Relaxed structures: P63/mmc Hf(0001) on Pn-3m SiC2N4(111)

9 cells of Hf(0001) on 1 of SiC2N4(111), with [1-210] along [10-1]; the film is strained by −1.7% and −1.7% in the plane and +0.7% along its normal. The learned potential PET-MAD placed the film on the substrate, for up to three pairs of terminations. DFT then relaxed up to 6 Å on each side of the interface, with the rest of the substrate held and the rest of the film rigid, and the same atoms of each slab alone.

The strained slab of P63/mmc Hf(0001) alone (Hf45), relaxed in r2SCAN+rVV10:
45
Lattice="9.3895 0 0 -4.6948 8.1316 0 0 0 23.04" pbc="T T F"
Hf 1.182 0.686 6.541
Hf 4.311 0.685 6.541
Hf 7.441 0.686 6.541
Hf -0.383 3.396 6.541
Hf 2.746 3.396 6.541
Hf 5.877 3.396 6.541
Hf -1.948 6.107 6.541
Hf 1.182 6.107 6.54
Hf 4.312 6.107 6.541
Hf 1.17 2.5 8.925
Hf 4.3 2.5 8.925
Hf 7.43 2.5 8.925
Hf -0.394 5.211 8.925
Hf 2.735 5.211 8.925
Hf 5.865 5.21 8.925
Hf -1.96 7.921 8.925
Hf 1.17 7.921 8.925
Hf 4.3 7.921 8.925
Hf 1.153 0.704 11.519
Hf 4.283 0.704 11.519
Hf 7.413 0.704 11.519
Hf -0.412 3.415 11.519
Hf 2.718 3.415 11.519
Hf 5.848 3.415 11.519
Hf -1.977 6.125 11.519
Hf 1.153 6.125 11.519
Hf 4.283 6.125 11.519
Hf 1.154 2.509 14.092
Hf 4.284 2.509 14.092
Hf 7.414 2.509 14.092
Hf -0.411 5.22 14.092
Hf 2.719 5.22 14.092
Hf 5.849 5.22 14.092
Hf -1.976 7.93 14.092
Hf 1.154 7.93 14.092
Hf 4.284 7.93 14.092
Hf 1.152 0.7 16.537
Hf 4.282 0.7 16.537
Hf 7.412 0.7 16.537
Hf -0.413 3.41 16.537
Hf 2.717 3.41 16.537
Hf 5.847 3.41 16.537
Hf -1.978 6.121 16.537
Hf 1.152 6.121 16.537
Hf 4.282 6.121 16.537
